Relaxed structures: Pnma Ni3B(001) on Fm-3m Cu(111)

2 cells of Ni3B(001) on 12 of Cu(111), with [100] along [10-1]; the film is strained by +0.3% and −1.8% in the plane and +1.1% along its normal. The learned potential PET-MAD placed the film on the substrate, for up to three pairs of terminations. DFT then relaxed up to 6 Å on each side of the interface, with the rest of the substrate held and the rest of the film rigid, and the same atoms of each slab alone.

The interface (24 B, 72 Cu and 72 Ni atoms), relaxed in r2SCAN+rVV10:
168
Lattice="-5.0479 0 0 0 -13.1148 0 0 0 38.4" pbc="T T F"
Cu -3.785 -12.391 7.308
Cu -1.261 -12.391 7.308
Cu -5.047 -10.205 7.308
Cu -2.523 -10.205 7.308
Cu -3.785 -8.019 7.308
Cu -1.261 -8.019 7.308
Cu -5.047 -5.834 7.308
Cu -2.523 -5.834 7.308
Cu -3.785 -3.648 7.308
Cu -1.261 -3.648 7.308
Cu -5.047 -1.462 7.308
Cu -2.523 -1.462 7.308
Cu -2.524 -11.663 9.336
Cu 0 -11.663 9.336
Cu -3.786 -9.477 9.336
Cu -1.262 -9.477 9.336
Cu -2.524 -7.291 9.336
Cu 0 -7.291 9.336
Cu -3.786 -5.106 9.336
Cu -1.262 -5.106 9.336
Cu -2.524 -2.92 9.336
Cu 0 -2.92 9.336
Cu -3.786 -0.734 9.336
Cu -1.262 -0.734 9.336
Cu -5.043 -13.113 11.368
Cu -2.519 -13.113 11.368
Cu -3.781 -10.927 11.368
Cu -1.257 -10.927 11.368
Cu -5.043 -8.741 11.368
Cu -2.519 -8.741 11.368
Cu -3.781 -6.555 11.368
Cu -1.257 -6.555 11.368
Cu -5.043 -4.369 11.368
Cu -2.519 -4.369 11.368
Cu -3.781 -2.184 11.368
Cu -1.257 -2.184 11.368
Cu -3.794 -12.374 13.41
Cu -1.287 -12.405 13.44
Cu -2.492 -10.177 13.397
Cu -0.007 -10.217 13.415
Cu -3.757 -7.976 13.406
Cu -1.189 -8.043 13.439
Cu -2.485 -5.813 13.389
Cu -1.248 -3.661 13.422
Cu -3.794 -3.626 13.385
Cu -0.045 -1.441 13.42
Cu -0.017 -5.849 13.459
Cu -2.538 -1.459 13.456
Cu -3.799 -9.44 15.332
Cu -3.744 -5.111 15.335
Cu -2.554 -11.551 15.442
Cu -2.373 -7.273 15.361
Cu -2.49 -3.021 15.433
Cu -3.888 -0.709 15.425
Cu -0.072 -11.71 15.458
Cu -0.006 -2.858 15.453
Cu -1.232 -9.475 15.66
Cu -4.928 -7.278 15.72
Cu -1.198 -5.097 15.691
Cu -1.385 -0.736 15.681
Cu -2.998 -12.703 17.399
Cu -4.323 -10.585 17.373
Cu -2.956 -8.508 17.352
Cu -2.991 -6.112 17.361
Cu -4.388 -4.06 17.382
Cu -3.08 -1.947 17.377
Cu -0.532 -12.664 17.865
Cu -0.516 -8.534 17.937
Cu -0.583 -1.968 17.867
Cu -1.906 -10.607 18.013
Cu -0.55 -6.109 17.965
Cu -1.952 -4.022 18.053
B -4.034 -7.32 18.729
B -4.082 -0.764 18.765
B -0.182 -10.591 19.24
B -0.201 -4.056 19.256
Ni -2.231 -7.32 19.417
Ni -2.241 -0.773 19.415
Ni -3.796 -11.879 19.517
Ni -3.762 -9.327 19.509
Ni -3.777 -5.315 19.52
Ni -3.814 -2.764 19.519
Ni -1.294 -11.847 20.229
Ni -1.294 -9.363 20.247
Ni -1.296 -2.796 20.249
Ni -1.303 -5.282 20.27
Ni -4.833 -7.324 20.492
Ni -4.832 -0.761 20.531
B -2.769 -10.609 20.797
B -2.779 -4.029 20.796
B -1.605 -7.321 21.305
B -1.609 -0.764 21.302
Ni -4.606 -10.598 21.523
Ni -4.609 -4.044 21.534
Ni -3.08 -12.623 21.721
Ni -3.085 -8.574 21.721
Ni -3.092 -6.074 21.726
Ni -3.086 -2.016 21.723
Ni -0.587 -12.619 22.5
Ni -0.583 -8.575 22.496
Ni -0.581 -6.075 22.503
Ni -0.586 -2.016 22.505
Ni -2.068 -4.047 22.649
Ni -2.07 -10.597 22.653
B -4.131 -7.328 22.936
B -4.136 -0.759 22.931
B -0.249 -10.601 23.422
B -0.249 -4.043 23.429
Ni -2.318 -7.323 23.775
Ni -2.322 -0.763 23.774
Ni -3.804 -11.836 23.895
Ni -3.806 -9.364 23.895
Ni -3.804 -5.279 23.897
Ni -3.803 -2.808 23.895
Ni -1.259 -11.835 24.699
Ni -1.259 -9.365 24.698
Ni -1.259 -5.278 24.699
Ni -1.259 -2.808 24.698
Ni -4.852 -7.322 24.804
Ni -4.852 -0.764 24.804
B -2.765 -10.6 25.122
B -2.765 -4.043 25.122
B -1.599 -7.322 25.644
B -1.599 -0.765 25.644
Ni -4.559 -10.601 25.964
Ni -4.559 -4.043 25.964
Ni -3.105 -12.645 26.069
Ni -3.104 -8.557 26.069
Ni -3.105 -6.088 26.069
Ni -3.104 -1.999 26.069
Ni -0.578 -12.642 26.879
Ni -0.577 -8.56 26.879
Ni -0.578 -6.084 26.879
Ni -0.577 -2.003 26.879
Ni -2.053 -10.6 26.986
Ni -2.053 -4.043 26.986
B -4.116 -7.322 27.296
B -4.116 -0.764 27.296
B -0.254 -10.601 27.813
B -0.254 -4.043 27.813
Ni -2.319 -7.322 28.145
Ni -2.319 -0.764 28.145
Ni -3.791 -11.839 28.26
Ni -3.79 -9.362 28.262
Ni -3.791 -5.282 28.26
Ni -3.79 -2.804 28.262
Ni -1.278 -11.841 29.049
Ni -1.277 -9.36 29.048
Ni -1.278 -5.284 29.049
Ni -1.277 -2.803 29.048
Ni -4.838 -7.321 29.135
Ni -4.838 -0.764 29.135
B -2.803 -10.602 29.512
B -2.803 -4.044 29.512
B -1.615 -7.318 30.039
B -1.615 -0.761 30.039
Ni -4.572 -10.597 30.335
Ni -4.572 -4.04 30.335
Ni -3.134 -12.63 30.477
Ni -3.132 -8.565 30.476
Ni -3.134 -6.073 30.477
Ni -3.132 -2.008 30.476
Ni -0.503 -12.669 31.137
Ni -0.506 -8.527 31.137
Ni -0.503 -6.112 31.137
Ni -0.506 -1.969 31.137
Ni -1.832 -10.598 31.156
Ni -1.832 -4.04 31.156

The strained slab of Pnma Ni3B(001) alone (24 B and 72 Ni atoms), relaxed in r2SCAN+rVV10:
96
Lattice="-5.0479 0 0 0 -13.1148 0 0 0 25.6" pbc="T T F"
B -3.896 -7.324 6.68
B -3.895 -0.767 6.68
Ni -2.085 -7.324 7.035
Ni -2.084 -0.767 7.034
B -0.062 -10.603 7.147
B -0.062 -4.046 7.147
Ni -3.772 -11.952 7.225
Ni -3.772 -9.254 7.225
Ni -3.772 -5.395 7.225
Ni -3.772 -2.697 7.225
Ni -1.261 -11.85 7.938
Ni -1.261 -9.356 7.937
Ni -1.261 -5.293 7.938
Ni -1.261 -2.799 7.937
Ni -4.82 -7.324 8.304
Ni -4.82 -0.767 8.304
B -2.722 -10.603 8.438
B -2.722 -4.046 8.438
B -1.617 -7.324 8.959
B -1.617 -0.767 8.959
Ni -4.552 -10.603 9.236
Ni -4.552 -4.046 9.235
Ni -3.05 -12.623 9.46
Ni -3.05 -8.583 9.46
Ni -3.05 -6.066 9.46
Ni -3.05 -2.026 9.46
Ni -0.587 -12.623 10.217
Ni -0.587 -8.583 10.217
Ni -0.587 -6.066 10.217
Ni -0.587 -2.026 10.217
Ni -2.073 -10.603 10.355
Ni -2.074 -4.046 10.356
B -4.134 -7.325 10.641
B -4.134 -0.767 10.641
B -0.256 -10.603 11.134
B -0.256 -4.046 11.134
Ni -2.322 -7.324 11.502
Ni -2.322 -0.767 11.502
Ni -3.809 -11.838 11.614
Ni -3.81 -9.368 11.614
Ni -3.809 -5.281 11.614
Ni -3.81 -2.811 11.614
Ni -1.263 -11.838 12.416
Ni -1.263 -9.368 12.415
Ni -1.263 -5.28 12.416
Ni -1.263 -2.811 12.415
Ni -4.856 -7.324 12.521
Ni -4.856 -0.767 12.521
B -2.769 -10.603 12.839
B -2.769 -4.045 12.839
B -1.602 -7.325 13.362
B -1.602 -0.768 13.362
Ni -4.563 -10.603 13.681
Ni -4.563 -4.046 13.681
Ni -3.108 -12.648 13.786
Ni -3.108 -8.559 13.786
Ni -3.108 -6.09 13.786
Ni -3.108 -2.002 13.786
Ni -0.582 -12.644 14.596
Ni -0.581 -8.563 14.597
Ni -0.582 -6.087 14.596
Ni -0.581 -2.005 14.597
Ni -2.057 -10.603 14.703
Ni -2.057 -4.045 14.703
B -4.12 -7.324 15.013
B -4.12 -0.767 15.013
B -0.257 -10.603 15.53
B -0.257 -4.046 15.53
Ni -2.323 -7.324 15.862
Ni -2.323 -0.767 15.862
Ni -3.794 -11.842 15.977
Ni -3.794 -9.365 15.979
Ni -3.794 -5.285 15.977
Ni -3.794 -2.807 15.979
Ni -1.282 -11.844 16.767
Ni -1.281 -9.363 16.765
Ni -1.282 -5.287 16.767
Ni -1.281 -2.806 16.765
Ni -4.842 -7.324 16.852
Ni -4.842 -0.767 16.852
B -2.806 -10.604 17.23
B -2.806 -4.047 17.23
B -1.619 -7.321 17.756
B -1.619 -0.764 17.756
Ni -4.576 -10.6 18.052
Ni -4.576 -4.043 18.052
Ni -3.138 -12.633 18.194
Ni -3.135 -8.568 18.193
Ni -3.138 -6.075 18.194
Ni -3.135 -2.011 18.193
Ni -0.506 -12.672 18.855
Ni -1.836 -10.6 18.873
Ni -0.509 -8.529 18.854
Ni -0.506 -6.114 18.855
Ni -1.836 -4.043 18.873
Ni -0.509 -1.972 18.854

The interface (24 B, 72 Cu and 72 Ni atoms), relaxed in r2SCAN+rVV10:
168
Lattice="-5.0479 0 0 0 -13.1148 0 0 0 38.4" pbc="T T F"
Cu -3.785 -12.391 7.28
Cu -1.261 -12.391 7.28
Cu -5.047 -10.205 7.28
Cu -2.523 -10.205 7.28
Cu -3.785 -8.019 7.28
Cu -1.261 -8.019 7.28
Cu -5.047 -5.834 7.28
Cu -2.523 -5.834 7.28
Cu -3.785 -3.648 7.28
Cu -1.261 -3.648 7.28
Cu -5.047 -1.462 7.28
Cu -2.523 -1.462 7.28
Cu -2.524 -11.663 9.307
Cu 0 -11.663 9.307
Cu -3.786 -9.477 9.307
Cu -1.262 -9.477 9.307
Cu -2.524 -7.291 9.307
Cu 0 -7.291 9.307
Cu -3.786 -5.106 9.307
Cu -1.262 -5.106 9.307
Cu -2.524 -2.92 9.307
Cu 0 -2.92 9.307
Cu -3.786 -0.734 9.307
Cu -1.262 -0.734 9.307
Cu -5.043 -13.113 11.34
Cu -2.519 -13.113 11.34
Cu -3.781 -10.927 11.34
Cu -1.257 -10.927 11.34
Cu -5.043 -8.741 11.34
Cu -2.519 -8.741 11.34
Cu -3.781 -6.555 11.34
Cu -1.257 -6.555 11.34
Cu -5.043 -4.369 11.34
Cu -2.519 -4.369 11.34
Cu -3.781 -2.184 11.34
Cu -1.257 -2.184 11.34
Cu -3.775 -12.368 13.391
Cu -1.262 -12.384 13.411
Cu -2.532 -10.204 13.424
Cu -0.019 -10.184 13.387
Cu -3.804 -8.003 13.372
Cu -1.284 -8.023 13.385
Cu -5.045 -5.826 13.386
Cu -2.517 -5.81 13.378
Cu -3.77 -3.619 13.393
Cu -1.232 -3.64 13.391
Cu -2.49 -1.451 13.374
Cu -5.039 -1.448 13.404
Cu -5.037 -11.62 15.414
Cu -3.829 -9.429 15.422
Cu -2.573 -7.261 15.396
Cu -0.086 -7.319 15.424
Cu -3.805 -5.066 15.411
Cu -2.448 -2.92 15.42
Cu -3.708 -0.742 15.373
Cu -2.481 -11.702 15.534
Cu -1.296 -9.505 15.521
Cu -1.246 -5.106 15.456
Cu -5.034 -2.908 15.501
Cu -1.237 -0.745 15.521
Cu -4.824 -13.062 17.303
Cu -3.948 -6.512 17.342
Cu -3.711 -10.804 17.39
Cu -2.585 -8.645 17.431
Cu -2.562 -4.378 17.427
Cu -3.638 -2.185 17.371
Cu -1.452 -6.521 17.522
Cu -0.118 -8.731 17.649
Cu -0.095 -4.3 17.645
Cu -1.152 -10.938 17.762
Cu -1.109 -2.1 17.787
Cu -2.393 -13.076 17.863
B -0.587 -13.075 19.1
B -0.204 -6.513 19.12
Ni -4.139 -11.863 19.427
Ni -2.73 -9.867 19.415
Ni -3.844 -7.769 19.408
Ni -3.839 -5.266 19.413
Ni -2.737 -3.169 19.418
Ni -4.142 -1.177 19.422
Ni -1.448 -7.782 19.88
Ni -1.446 -5.25 19.884
Ni -1.586 -11.829 20.13
Ni -0.058 -9.79 20.119
Ni -0.058 -3.246 20.128
Ni -1.587 -1.207 20.13
B -3.075 -13.077 20.64
B -2.862 -6.518 20.653
B -1.78 -9.807 21.097
B -1.783 -3.225 21.098
Ni -4.782 -6.516 21.332
Ni -4.874 -13.075 21.446
Ni -3.258 -8.549 21.543
Ni -3.258 -4.483 21.547
Ni -3.364 -11.015 21.55
Ni -3.366 -2.017 21.55
Ni -0.776 -8.521 22.248
Ni -0.777 -4.511 22.25
Ni -0.781 -11.004 22.318
Ni -0.783 -2.027 22.32
Ni -2.287 -13.073 22.464
Ni -2.287 -6.516 22.509
B -4.336 -9.749 22.783
B -4.337 -3.281 22.783
B -0.463 -6.516 23.228
B -0.473 -13.072 23.305
Ni -2.519 -9.788 23.597
Ni -2.521 -3.24 23.598
Ni -4.014 -11.833 23.72
Ni -4.027 -7.753 23.711
Ni -4.028 -5.277 23.712
Ni -4.015 -1.196 23.72
Ni -1.473 -11.837 24.518
Ni -1.473 -7.749 24.519
Ni -1.473 -5.28 24.518
Ni -1.473 -1.192 24.519
Ni -0.018 -9.794 24.624
Ni -0.018 -3.236 24.624
B -2.979 -13.072 24.942
B -2.979 -6.515 24.942
B -1.812 -9.794 25.464
B -1.812 -3.237 25.464
Ni -4.773 -13.072 25.784
Ni -4.773 -6.515 25.784
Ni -3.318 -11.029 25.889
Ni -3.318 -8.559 25.889
Ni -3.318 -4.471 25.889
Ni -3.318 -2.002 25.889
Ni -0.778 -11.033 26.696
Ni -0.778 -8.555 26.695
Ni -0.778 -4.475 26.696
Ni -0.778 -1.998 26.695
Ni -2.259 -13.072 26.795
Ni -2.259 -6.514 26.795
B -4.325 -9.794 27.143
B -4.325 -3.237 27.143
B -0.456 -13.072 27.64
B -0.456 -6.515 27.64
Ni -2.516 -9.793 27.937
Ni -2.516 -3.236 27.937
Ni -3.995 -11.829 28.09
Ni -3.996 -7.757 28.087
Ni -3.995 -5.272 28.09
Ni -3.996 -1.199 28.087
Ni -1.51 -11.828 28.854
Ni -1.51 -7.759 28.855
Ni -1.51 -5.27 28.854
Ni -1.51 -1.202 28.855
Ni -5.036 -9.793 29.002
Ni -5.036 -3.235 29.002
B -3.022 -13.073 29.35
B -3.022 -6.516 29.35
B -1.835 -9.794 29.806
B -1.835 -3.236 29.806
Ni -4.823 -13.072 30.118
Ni -4.823 -6.515 30.118
Ni -3.295 -11.058 30.372
Ni -3.295 -8.529 30.372
Ni -3.295 -4.501 30.372
Ni -3.295 -1.971 30.372
Ni -2.08 -13.072 31.009
Ni -0.807 -11.04 30.996
Ni -0.806 -8.546 30.996
Ni -2.08 -6.515 31.009
Ni -0.807 -4.483 30.996
Ni -0.806 -1.989 30.996
B -4.452 -9.793 31.178
B -4.452 -3.236 31.178

The strained slab of Pnma Ni3B(001) alone (24 B and 72 Ni atoms), relaxed in r2SCAN+rVV10:
96
Lattice="-5.0479 0 0 0 -13.1148 0 0 0 25.6" pbc="T T F"
B -0.331 -13.066 6.827
B -0.331 -6.508 6.828
Ni -3.988 -11.807 7.002
Ni -2.689 -9.787 6.993
Ni -3.988 -7.767 7.002
Ni -3.989 -5.25 7.002
Ni -2.689 -3.23 6.993
Ni -3.988 -1.209 7.002
Ni -1.479 -11.806 7.649
Ni -1.479 -7.768 7.65
Ni -1.479 -5.249 7.65
Ni -1.479 -1.211 7.649
Ni -5.004 -9.787 7.885
Ni -5.004 -3.23 7.885
B -2.958 -13.066 8.162
B -2.958 -6.508 8.162
B -1.756 -9.787 8.649
B -1.756 -3.229 8.648
Ni -4.788 -13.066 9.013
Ni -4.788 -6.508 9.014
Ni -3.277 -11.022 9.145
Ni -3.277 -8.552 9.145
Ni -3.277 -4.464 9.145
Ni -3.277 -1.995 9.145
Ni -0.786 -11.027 9.917
Ni -0.786 -8.547 9.918
Ni -0.786 -4.47 9.917
Ni -0.786 -1.989 9.917
Ni -2.268 -13.066 10.045
Ni -2.267 -6.508 10.044
B -4.33 -9.787 10.358
B -4.33 -3.229 10.358
B -0.463 -13.066 10.868
B -0.463 -6.509 10.868
Ni -2.522 -9.787 11.207
Ni -2.522 -3.229 11.207
Ni -4.005 -11.83 11.306
Ni -4.005 -7.744 11.306
Ni -4.005 -5.272 11.306
Ni -4.005 -1.187 11.306
Ni -1.468 -11.831 12.115
Ni -1.469 -7.743 12.117
Ni -1.468 -5.273 12.115
Ni -1.469 -1.186 12.117
Ni -0.014 -9.787 12.221
Ni -0.014 -3.23 12.221
B -2.974 -13.065 12.539
B -2.974 -6.508 12.539
B -1.808 -9.788 13.062
B -1.808 -3.23 13.062
Ni -4.769 -13.066 13.381
Ni -4.769 -6.509 13.381
Ni -3.314 -11.022 13.487
Ni -3.314 -8.553 13.486
Ni -3.314 -4.465 13.487
Ni -3.314 -1.996 13.486
Ni -0.774 -11.026 14.294
Ni -0.774 -8.549 14.293
Ni -0.774 -4.469 14.294
Ni -0.774 -1.991 14.293
Ni -2.255 -13.065 14.393
Ni -2.255 -6.508 14.393
B -4.321 -9.788 14.74
B -4.321 -3.23 14.74
B -0.452 -13.066 15.237
B -0.452 -6.508 15.237
Ni -2.512 -9.787 15.535
Ni -2.512 -3.229 15.535
Ni -3.991 -11.823 15.687
Ni -3.991 -7.75 15.685
Ni -3.991 -5.265 15.687
Ni -3.991 -1.193 15.685
Ni -1.506 -11.821 16.451
Ni -1.506 -7.753 16.452
Ni -1.506 -5.264 16.451
Ni -1.506 -1.195 16.452
Ni -5.032 -9.786 16.599
Ni -5.032 -3.229 16.599
B -3.018 -13.066 16.947
B -3.018 -6.509 16.947
B -1.831 -9.787 17.403
B -1.831 -3.23 17.403
Ni -4.819 -13.066 17.715
Ni -4.819 -6.508 17.715
Ni -3.291 -11.052 17.97
Ni -3.291 -8.522 17.969
Ni -3.291 -4.495 17.97
Ni -3.291 -1.965 17.969
Ni -2.076 -13.065 18.606
Ni -0.803 -11.034 18.594
Ni -0.802 -8.54 18.594
Ni -2.076 -6.508 18.606
Ni -0.803 -4.477 18.594
Ni -0.802 -1.983 18.594
B -4.447 -9.787 18.775
B -4.447 -3.23 18.775

The interface (24 B, 72 Cu and 72 Ni atoms), relaxed in r2SCAN+rVV10:
168
Lattice="-5.0479 0 0 0 -13.1148 0 0 0 38.4" pbc="T T F"
Cu -3.785 -12.391 7.217
Cu -1.261 -12.391 7.217
Cu -5.047 -10.205 7.217
Cu -2.523 -10.205 7.217
Cu -3.785 -8.019 7.217
Cu -1.261 -8.019 7.217
Cu -5.047 -5.834 7.217
Cu -2.523 -5.834 7.217
Cu -3.785 -3.648 7.217
Cu -1.261 -3.648 7.217
Cu -5.047 -1.462 7.217
Cu -2.523 -1.462 7.217
Cu -2.524 -11.663 9.244
Cu 0 -11.663 9.244
Cu -3.786 -9.477 9.244
Cu -1.262 -9.477 9.244
Cu -2.524 -7.291 9.244
Cu 0 -7.291 9.244
Cu -3.786 -5.106 9.244
Cu -1.262 -5.106 9.244
Cu -2.524 -2.92 9.244
Cu 0 -2.92 9.244
Cu -3.786 -0.734 9.244
Cu -1.262 -0.734 9.244
Cu -5.043 -13.113 11.277
Cu -2.519 -13.113 11.277
Cu -3.781 -10.927 11.277
Cu -1.257 -10.927 11.277
Cu -5.043 -8.741 11.277
Cu -2.519 -8.741 11.277
Cu -3.781 -6.555 11.277
Cu -1.257 -6.555 11.277
Cu -5.043 -4.369 11.277
Cu -2.519 -4.369 11.277
Cu -3.781 -2.184 11.277
Cu -1.257 -2.184 11.277
Cu -3.757 -12.379 13.322
Cu -1.242 -12.381 13.335
Cu -5.019 -10.176 13.314
Cu -2.484 -10.203 13.33
Cu -3.769 -8.016 13.328
Cu -1.26 -7.989 13.328
Cu -2.538 -5.831 13.328
Cu 0 -5.807 13.315
Cu -3.79 -3.635 13.341
Cu -1.275 -3.624 13.327
Cu -5.044 -1.45 13.338
Cu -2.523 -1.448 13.333
Cu -4.99 -11.613 15.319
Cu -4.997 -7.262 15.328
Cu -1.303 -5.103 15.325
Cu -2.497 -11.688 15.421
Cu -3.67 -9.526 15.38
Cu -1.197 -9.405 15.369
Cu -3.774 -5.125 15.402
Cu -2.56 -2.905 15.411
Cu -0.033 -2.921 15.39
Cu -3.797 -0.731 15.393
Cu -1.284 -0.745 15.392
Cu -2.549 -7.326 15.451
Cu -0.065 -12.945 17.296
Cu -1.196 -10.825 17.271
Cu -4.746 -8.683 17.287
Cu -1.178 -6.58 17.275
Cu -0.051 -4.471 17.307
Cu -2.567 -4.288 17.488
Cu -3.886 -2.167 17.467
Cu -1.349 -2.157 17.503
Cu -2.599 -0.048 17.518
Cu -3.631 -10.92 17.681
Cu -3.615 -6.493 17.727
Cu -2.249 -8.706 17.895
Ni -0.234 -9.926 19.238
Ni -1.548 -11.991 19.305
Ni -0.246 -7.486 19.253
Ni -1.56 -5.426 19.32
Ni -0.116 -3.355 19.266
Ni -0.108 -0.948 19.255
B -3.708 -8.699 19.462
B -3.627 -2.152 19.59
B -4.775 -12.003 19.928
B -4.781 -5.407 19.93
Ni -3.315 -10.738 20.353
Ni -1.956 -8.707 20.417
Ni -3.325 -6.674 20.364
Ni -3.275 -4.17 20.392
Ni -1.857 -2.148 20.367
Ni -3.27 -0.126 20.383
Ni -0.788 -10.766 21.318
Ni -0.788 -6.645 21.33
Ni -0.788 -4.207 21.321
Ni -0.786 -0.089 21.312
Ni -4.399 -8.707 21.354
Ni -4.367 -2.146 21.424
B -2.312 -11.973 21.662
B -2.313 -5.438 21.664
B -1.133 -8.704 22.263
B -1.129 -2.147 22.256
Ni -4.087 -11.985 22.517
Ni -4.086 -5.423 22.523
Ni -2.65 -9.944 22.622
Ni -2.652 -7.466 22.625
Ni -2.629 -3.388 22.643
Ni -2.628 -0.903 22.64
Ni -1.568 -11.978 23.546
Ni -0.091 -9.939 23.458
Ni -0.09 -7.473 23.462
Ni -1.568 -5.431 23.548
Ni -0.094 -3.384 23.468
Ni -0.095 -0.907 23.466
B -3.638 -8.707 23.885
B -3.64 -2.144 23.878
B -4.806 -11.982 24.398
B -4.806 -5.425 24.398
Ni -1.845 -8.704 24.718
Ni -1.845 -2.147 24.718
Ni -3.3 -10.747 24.822
Ni -3.3 -6.66 24.822
Ni -3.3 -4.19 24.822
Ni -3.3 -0.103 24.822
Ni -0.776 -10.748 25.639
Ni -0.776 -6.66 25.64
Ni -0.776 -4.19 25.639
Ni -0.776 -0.103 25.64
Ni -4.369 -8.704 25.744
Ni -4.369 -2.147 25.744
B -2.282 -11.982 26.062
B -2.282 -5.425 26.062
B -1.118 -8.705 26.588
B -1.118 -2.148 26.588
Ni -4.081 -11.984 26.917
Ni -4.081 -5.426 26.917
Ni -2.625 -9.947 26.991
Ni -2.625 -7.462 26.991
Ni -2.625 -3.39 26.991
Ni -2.625 -0.904 26.991
Ni -0.095 -9.95 27.817
Ni -0.096 -7.46 27.818
Ni -0.095 -3.393 27.817
Ni -0.096 -0.903 27.818
Ni -1.546 -11.982 27.926
Ni -1.546 -5.425 27.926
B -3.65 -8.705 28.22
B -3.65 -2.147 28.22
B -4.809 -11.984 28.806
B -4.809 -5.427 28.806
Ni -1.835 -8.705 29.003
Ni -1.835 -2.148 29.003
Ni -3.29 -10.744 29.161
Ni -3.289 -6.665 29.16
Ni -3.29 -4.187 29.161
Ni -3.289 -0.108 29.16
Ni -0.78 -10.723 30.055
Ni -4.407 -8.704 30.11
Ni -0.78 -6.687 30.058
Ni -0.78 -4.166 30.055
Ni -4.407 -2.147 30.11
Ni -0.78 -0.129 30.058
B -2.233 -11.985 30.566
B -2.233 -5.428 30.566
B -1.164 -8.703 30.855
B -1.164 -2.145 30.855
Ni -4.051 -11.983 31.087
Ni -4.051 -5.426 31.087
Ni -2.663 -9.918 31.249
Ni -2.663 -3.36 31.249
Ni -2.667 -7.49 31.251
Ni -2.667 -0.933 31.251

The strained slab of Pnma Ni3B(001) alone (24 B and 72 Ni atoms), relaxed in r2SCAN+rVV10:
96
Lattice="-5.0479 0 0 0 -13.1148 0 0 0 25.6" pbc="T T F"
Ni -0.115 -9.906 6.771
Ni -0.114 -7.491 6.771
Ni -0.115 -3.348 6.771
Ni -0.115 -0.934 6.772
Ni -1.52 -11.977 6.942
Ni -1.52 -5.42 6.941
B -3.655 -8.699 7.167
B -3.655 -2.142 7.166
B -4.734 -11.977 7.445
B -4.734 -5.419 7.445
Ni -1.856 -8.698 7.918
Ni -1.856 -2.14 7.918
Ni -3.297 -10.711 7.976
Ni -3.297 -6.685 7.977
Ni -3.297 -4.154 7.976
Ni -3.298 -0.127 7.977
Ni -0.76 -10.736 8.862
Ni -0.76 -6.66 8.863
Ni -0.76 -4.179 8.862
Ni -0.76 -0.103 8.863
Ni -4.345 -8.698 9.011
Ni -4.345 -2.141 9.01
B -2.272 -11.976 9.213
B -2.272 -5.419 9.214
B -1.111 -8.698 9.811
B -1.111 -2.14 9.811
Ni -4.06 -11.977 10.09
Ni -4.06 -5.419 10.09
Ni -2.603 -9.941 10.217
Ni -2.602 -7.455 10.217
Ni -2.603 -3.384 10.217
Ni -2.603 -0.898 10.217
Ni -0.083 -9.942 11.035
Ni -0.083 -7.454 11.036
Ni -0.083 -3.384 11.035
Ni -0.083 -0.897 11.036
Ni -1.555 -11.977 11.114
Ni -1.555 -5.419 11.114
B -3.63 -8.698 11.442
B -3.63 -2.141 11.442
B -4.794 -11.976 11.968
B -4.794 -5.419 11.968
Ni -1.833 -8.698 12.288
Ni -1.833 -2.14 12.288
Ni -3.288 -10.741 12.392
Ni -3.288 -6.654 12.392
Ni -3.288 -4.184 12.392
Ni -3.288 -0.096 12.392
Ni -0.764 -10.741 13.209
Ni -0.765 -6.653 13.21
Ni -0.764 -4.184 13.209
Ni -0.765 -0.096 13.21
Ni -4.358 -8.698 13.315
Ni -4.358 -2.14 13.315
B -2.271 -11.976 13.632
B -2.271 -5.419 13.632
B -1.106 -8.699 14.158
B -1.106 -2.141 14.158
Ni -4.069 -11.977 14.487
Ni -4.069 -5.42 14.487
Ni -2.614 -9.941 14.561
Ni -2.613 -7.455 14.561
Ni -2.614 -3.384 14.561
Ni -2.613 -0.898 14.561
Ni -0.084 -9.943 15.387
Ni -0.084 -7.454 15.388
Ni -0.084 -3.386 15.387
Ni -0.084 -0.896 15.388
Ni -1.535 -11.976 15.496
Ni -1.535 -5.418 15.496
B -3.639 -8.698 15.79
B -3.639 -2.141 15.79
B -4.797 -11.978 16.376
B -4.797 -5.42 16.376
Ni -1.823 -8.699 16.573
Ni -1.823 -2.141 16.573
Ni -3.278 -10.738 16.731
Ni -3.277 -6.659 16.73
Ni -3.278 -4.18 16.731
Ni -3.277 -0.101 16.73
Ni -0.768 -10.717 17.625
Ni -0.768 -6.68 17.628
Ni -0.768 -4.159 17.625
Ni -0.768 -0.123 17.628
Ni -4.396 -8.697 17.679
Ni -4.396 -2.14 17.679
B -2.221 -11.978 18.136
B -2.221 -5.421 18.136
B -1.152 -8.696 18.425
B -1.152 -2.139 18.425
Ni -4.039 -11.977 18.657
Ni -4.039 -5.419 18.657
Ni -2.652 -9.911 18.819
Ni -2.655 -7.484 18.821
Ni -2.652 -3.354 18.819
Ni -2.655 -0.927 18.821
